Relaxed structures: Fm-3m AgCl(110) on P4mm PbTiO3(100)

3 cells of AgCl(110) on 4 of PbTiO3(100), with [1-10] along [010]; the film is strained by +0.1% and +0.1% in the plane and −0.1% along its normal. The learned potential PET-MAD placed the film on the substrate, for up to three pairs of terminations. DFT then relaxed up to 6 Å on each side of the interface, with the rest of the substrate held and the rest of the film rigid, and the same atoms of each slab alone.

The interface (36 Ag, 36 Cl, 60 O, 20 Pb and 20 Ti atoms), relaxed in r2SCAN+rVV10:
172
Lattice="3.8953 0 0 0 16.5318 0 0 0 56" pbc="T T F"
O 1.945 2.581 7.376
Pb 0.01 3.959 7.387
O 1.945 6.714 7.376
Pb 0.01 8.092 7.387
O 1.945 10.847 7.376
Pb 0.01 12.225 7.387
O 1.945 14.98 7.376
Pb 0.01 16.358 7.387
O 1.941 0.439 9.236
Ti 1.952 2.214 9.223
O 1.941 4.572 9.236
Ti 1.952 6.347 9.223
O 1.941 8.704 9.236
Ti 1.952 10.479 9.223
O 1.941 12.838 9.236
Ti 1.952 14.613 9.223
O 3.893 2.579 9.255
O 3.893 6.712 9.255
O 3.893 10.844 9.255
O 3.893 14.977 9.255
O 1.944 2.558 11.227
O 1.944 6.691 11.227
O 1.944 10.824 11.227
O 1.944 14.957 11.227
Pb 0.008 4.118 11.251
Pb 0.008 8.251 11.251
Pb 0.008 12.384 11.251
Pb 0.008 16.517 11.251
O 1.948 0.443 13.161
Ti 1.948 2.231 13.161
O 0 2.542 13.161
O 1.948 4.576 13.161
Ti 1.948 6.364 13.161
O 0 6.676 13.161
O 1.948 8.709 13.161
Ti 1.948 10.496 13.161
O 0 10.808 13.161
O 1.948 12.842 13.161
Ti 1.948 14.629 13.161
O 0 14.941 13.161
Pb 0 0.016 15.109
O 1.948 2.542 15.109
Pb 0 4.149 15.109
O 1.948 6.676 15.109
Pb 0 8.282 15.109
O 1.948 10.808 15.109
Pb 0 12.415 15.109
O 1.948 14.941 15.109
O 1.948 0.443 17.057
Ti 1.948 2.231 17.057
O 0 2.542 17.057
O 1.948 4.576 17.057
Ti 1.948 6.364 17.057
O 0 6.676 17.057
O 1.948 8.709 17.057
Ti 1.948 10.496 17.057
O 0 10.808 17.057
O 1.948 12.842 17.057
Ti 1.948 14.629 17.057
O 0 14.941 17.057
Pb 0 0.016 19.004
O 1.948 2.542 19.004
Pb 0 4.149 19.004
O 1.948 6.676 19.004
Pb 0 8.282 19.004
O 1.948 10.808 19.004
Pb 0 12.415 19.004
O 1.948 14.941 19.004
O 1.945 0.458 20.941
Ti 1.947 2.23 20.939
O 3.894 2.551 20.945
Ti 1.949 6.368 20.948
Ti 1.95 10.5 20.94
O 0.001 10.813 20.949
O 1.947 12.84 20.933
Ti 1.948 14.611 20.922
O 3.893 14.93 20.925
O 1.948 4.603 20.95
O 0.002 6.699 20.965
O 1.95 8.728 20.959
Pb 0 0.045 22.92
O 1.946 2.545 22.891
O 1.955 6.696 22.924
O 1.95 10.811 22.913
O 1.937 14.903 22.869
Pb 3.894 4.122 22.979
Pb 0.004 8.291 22.965
Pb 0.008 12.478 22.958
O 1.94 0.377 24.655
Ti 1.955 14.703 24.747
Ti 1.945 2.118 24.781
O 3.893 2.484 24.807
Ti 1.945 6.337 24.804
O 0.01 6.665 24.839
Ti 1.955 10.586 24.783
O 1.943 12.912 24.789
O 3.881 14.906 24.817
O 1.947 4.579 24.868
O 1.952 8.814 24.943
O 0.004 10.855 24.855
Ag 0.013 8.616 26.597
Ag 3.892 13.002 26.613
Ag 0.003 4.209 26.702
Cl 1.957 2.018 27.224
Cl 1.992 6.545 27.297
Cl 1.978 11.165 27.321
Cl 1.884 14.9 27.435
Ag 0.029 0.312 27.932
Ag 0.079 6.321 29.237
Cl 0.06 9.015 29.208
Ag 0.028 11.684 29.169
Cl 0.053 3.765 29.293
Cl 2.942 0.579 30.463
Cl 1.973 12.328 30.843
Ag 1.891 14.908 30.884
Ag 1.986 3.213 30.951
Ag 2.025 9.093 30.995
Cl 2.041 6.358 31.126
Ag 0.103 0.879 32.89
Cl 0.103 3.635 32.89
Ag 0.103 6.39 32.89
Cl 0.103 9.145 32.89
Ag 0.103 11.9 32.89
Cl 0.103 14.656 32.89
Cl 2.05 0.879 34.833
Ag 2.05 3.635 34.833
Cl 2.05 6.39 34.833
Ag 2.05 9.145 34.833
Cl 2.05 11.9 34.833
Ag 2.05 14.656 34.833
Ag 0.103 0.879 36.776
Cl 0.103 3.635 36.776
Ag 0.103 6.39 36.776
Cl 0.103 9.145 36.776
Ag 0.103 11.9 36.776
Cl 0.103 14.656 36.776
Cl 2.05 0.879 38.719
Ag 2.05 3.635 38.719
Cl 2.05 6.39 38.719
Ag 2.05 9.145 38.719
Cl 2.05 11.9 38.719
Ag 2.05 14.656 38.719
Ag 0.103 0.879 40.662
Cl 0.103 3.635 40.662
Ag 0.103 6.39 40.662
Cl 0.103 9.145 40.662
Ag 0.103 11.9 40.662
Cl 0.103 14.656 40.662
Cl 2.05 0.879 42.605
Ag 2.05 3.635 42.605
Cl 2.05 6.39 42.605
Ag 2.05 9.145 42.605
Cl 2.05 11.9 42.605
Ag 2.05 14.656 42.605
Ag 0.099 0.879 44.5
Ag 0.099 6.39 44.5
Ag 0.099 11.9 44.5
Cl 0.11 3.639 44.59
Cl 0.11 9.15 44.59
Cl 0.11 14.661 44.59
Cl 2.05 0.889 46.44
Cl 2.05 6.399 46.44
Cl 2.05 11.91 46.44
Ag 2.059 3.64 46.671
Ag 2.059 9.151 46.671
Ag 2.059 14.661 46.671
Ag 0.102 0.912 48.233
Ag 0.102 6.423 48.233
Ag 0.102 11.934 48.233
Cl 0.111 3.665 48.558
Cl 0.111 9.176 48.558
Cl 0.111 14.686 48.558

The strained slab of Fm-3m AgCl(110) alone (36 Ag and 36 Cl atoms), relaxed in r2SCAN+rVV10:
72
Lattice="3.8953 0 0 0 16.5318 0 0 0 35.84" pbc="T T F"
Cl 2.046 7.14 7.067
Cl 2.111 12.11 7.113
Cl 1.883 0.526 7.191
Ag 2.011 14.617 7.391
Ag 2.033 9.651 7.502
Ag 2.043 4.886 8.111
Ag 3.843 0.817 8.945
Cl 0.096 3.545 9.057
Ag 0.097 6.698 9.129
Ag 0.143 12.015 9.135
Cl 0.095 9.314 9.405
Cl 0.066 14.623 9.422
Cl 2.07 0.993 11.148
Cl 2.047 6.343 11.088
Ag 2.039 3.62 11.179
Cl 2.048 11.922 11.207
Ag 2.025 14.748 11.248
Ag 2.045 9.207 11.295
Ag 0.099 0.896 13.141
Cl 0.099 3.651 13.141
Ag 0.099 6.406 13.141
Cl 0.099 9.162 13.141
Ag 0.099 11.917 13.141
Cl 0.099 14.672 13.141
Cl 2.046 0.896 15.084
Ag 2.046 3.651 15.084
Cl 2.046 6.406 15.084
Ag 2.046 9.162 15.084
Cl 2.046 11.917 15.084
Ag 2.046 14.672 15.084
Ag 0.099 0.896 17.027
Cl 0.099 3.651 17.027
Ag 0.099 6.406 17.027
Cl 0.099 9.162 17.027
Ag 0.099 11.917 17.027
Cl 0.099 14.672 17.027
Cl 2.046 0.896 18.97
Ag 2.046 3.651 18.97
Cl 2.046 6.406 18.97
Ag 2.046 9.162 18.97
Cl 2.046 11.917 18.97
Ag 2.046 14.672 18.97
Ag 0.099 0.896 20.913
Cl 0.099 3.651 20.913
Ag 0.099 6.406 20.913
Cl 0.099 9.162 20.913
Ag 0.099 11.917 20.913
Cl 0.099 14.672 20.913
Cl 2.046 0.896 22.856
Ag 2.046 3.651 22.856
Cl 2.046 6.406 22.856
Ag 2.046 9.162 22.856
Cl 2.046 11.917 22.856
Ag 2.046 14.672 22.856
Ag 0.095 0.896 24.751
Cl 0.106 3.656 24.841
Ag 0.095 6.406 24.751
Cl 0.106 9.166 24.841
Ag 0.095 11.917 24.751
Cl 0.106 14.677 24.841
Cl 2.046 0.905 26.691
Cl 2.046 6.416 26.691
Cl 2.046 11.926 26.691
Ag 2.055 3.656 26.922
Ag 2.055 9.167 26.922
Ag 2.055 14.678 26.922
Ag 0.098 0.929 28.484
Ag 0.098 6.439 28.484
Ag 0.098 11.95 28.484
Cl 0.107 3.681 28.808
Cl 0.107 9.192 28.808
Cl 0.107 14.703 28.808

The interface (36 Ag, 36 Cl, 60 O, 20 Pb and 20 Ti atoms), relaxed in r2SCAN+rVV10:
172
Lattice="3.8953 0 0 0 16.5318 0 0 0 56" pbc="T T F"
O 0.003 2.51 7.205
O 0.003 6.643 7.205
O 0.003 10.776 7.205
O 0.003 14.909 7.205
O 1.948 0.468 7.315
O 1.948 4.601 7.315
O 1.948 8.734 7.315
O 1.948 12.867 7.315
Ti 1.946 2.236 7.394
Ti 1.946 6.369 7.394
Ti 1.946 10.502 7.394
Ti 1.946 14.635 7.394
Pb 0 0.076 9.059
Pb 0 4.209 9.059
Pb 0 8.342 9.059
Pb 0 12.475 9.059
O 1.948 2.512 9.204
O 1.948 6.645 9.204
O 1.948 10.778 9.204
O 1.948 14.911 9.204
O 1.946 0.462 11.169
Ti 1.941 2.227 11.189
O 0.001 2.549 11.166
O 1.946 4.594 11.169
Ti 1.941 6.36 11.189
O 0.001 6.682 11.166
O 1.946 8.727 11.169
Ti 1.941 10.492 11.189
O 0.001 10.815 11.166
O 1.946 12.86 11.169
Ti 1.941 14.626 11.189
O 0.001 14.948 11.166
Pb 0 0.016 13.103
O 1.948 2.542 13.103
Pb 0 4.149 13.103
O 1.948 6.676 13.103
Pb 0 8.282 13.103
O 1.948 10.808 13.103
Pb 0 12.415 13.103
O 1.948 14.941 13.103
O 1.948 0.443 15.05
Ti 1.948 2.231 15.05
O 0 2.542 15.05
O 1.948 4.576 15.05
Ti 1.948 6.364 15.05
O 0 6.676 15.05
O 1.948 8.709 15.05
Ti 1.948 10.496 15.05
O 0 10.808 15.05
O 1.948 12.842 15.05
Ti 1.948 14.629 15.05
O 0 14.941 15.05
Pb 0 0.016 16.998
O 1.948 2.542 16.998
Pb 0 4.149 16.998
O 1.948 6.676 16.998
Pb 0 8.282 16.998
O 1.948 10.808 16.998
Pb 0 12.415 16.998
O 1.948 14.941 16.998
O 1.948 0.443 18.946
Ti 1.948 2.231 18.946
O 0 2.542 18.946
O 1.948 4.576 18.946
Ti 1.948 6.364 18.946
O 0 6.676 18.946
O 1.948 8.709 18.946
Ti 1.948 10.496 18.946
O 0 10.808 18.946
O 1.948 12.842 18.946
Ti 1.948 14.629 18.946
O 0 14.941 18.946
O 1.937 2.575 20.85
Pb 3.889 4.155 20.84
Pb 0.01 16.509 20.847
O 1.95 6.702 20.89
Pb 3.893 8.264 20.883
O 1.954 10.801 20.914
Pb 0.007 12.371 20.891
O 1.951 14.933 20.888
O 1.93 0.43 22.794
Ti 1.938 2.213 22.789
O 3.877 2.564 22.801
O 1.946 4.551 22.807
Ti 1.945 6.309 22.87
O 0.002 6.687 22.858
Ti 1.958 10.483 22.944
O 0.012 10.838 22.886
O 1.96 12.872 22.936
Ti 1.968 14.666 22.896
O 0.01 14.984 22.866
O 1.961 8.698 22.977
O 1.907 2.559 24.632
Pb 0.021 12.388 24.731
Pb 0.068 16.506 24.711
Pb 3.857 3.837 24.773
O 1.953 6.567 24.772
Pb 3.888 8.071 24.776
O 1.962 10.869 24.804
O 1.963 15.086 24.757
Ag 1.95 5.462 26.786
Ag 1.972 10.518 27.112
Ag 2.083 15.656 27.29
Cl 2.221 1.628 27.41
Cl 2.051 13.11 27.389
Cl 2.076 8.019 27.528
Cl 0.046 4.858 28.537
Ag 0.237 2.118 29.128
Cl 0.106 10.42 29.238
Ag 0.127 7.617 29.316
Ag 0.111 13.095 29.335
Cl 0.175 15.764 29.334
Ag 2.097 4.745 30.971
Cl 2.091 2.175 31.109
Ag 2.064 10.258 31.124
Cl 2.074 7.34 31.156
Ag 2.106 15.852 31.178
Cl 2.078 13.028 31.251
Ag 0.137 1.988 33.08
Cl 0.137 4.743 33.08
Ag 0.137 7.498 33.08
Cl 0.137 10.253 33.08
Ag 0.137 13.009 33.08
Cl 0.137 15.764 33.08
Cl 2.084 1.988 35.023
Ag 2.084 4.743 35.023
Cl 2.084 7.498 35.023
Ag 2.084 10.253 35.023
Cl 2.084 13.009 35.023
Ag 2.084 15.764 35.023
Ag 0.137 1.988 36.966
Cl 0.137 4.743 36.966
Ag 0.137 7.498 36.966
Cl 0.137 10.253 36.966
Ag 0.137 13.009 36.966
Cl 0.137 15.764 36.966
Cl 2.084 1.988 38.909
Ag 2.084 4.743 38.909
Cl 2.084 7.498 38.909
Ag 2.084 10.253 38.909
Cl 2.084 13.009 38.909
Ag 2.084 15.764 38.909
Ag 0.137 1.988 40.852
Cl 0.137 4.743 40.852
Ag 0.137 7.498 40.852
Cl 0.137 10.253 40.852
Ag 0.137 13.009 40.852
Cl 0.137 15.764 40.852
Cl 2.084 1.988 42.795
Ag 2.084 4.743 42.795
Cl 2.084 7.498 42.795
Ag 2.084 10.253 42.795
Cl 2.084 13.009 42.795
Ag 2.084 15.764 42.795
Ag 0.133 1.987 44.691
Ag 0.133 7.498 44.691
Ag 0.133 13.008 44.691
Cl 0.144 4.747 44.78
Cl 0.144 10.258 44.78
Cl 0.144 15.769 44.78
Cl 2.084 1.997 46.63
Cl 2.084 7.508 46.63
Cl 2.084 13.018 46.63
Ag 2.093 4.748 46.862
Ag 2.093 10.259 46.862
Ag 2.093 15.769 46.862
Ag 0.136 2.021 48.423
Ag 0.136 7.531 48.423
Ag 0.136 13.042 48.423
Cl 0.145 4.773 48.748
Cl 0.145 10.284 48.748
Cl 0.145 15.794 48.748
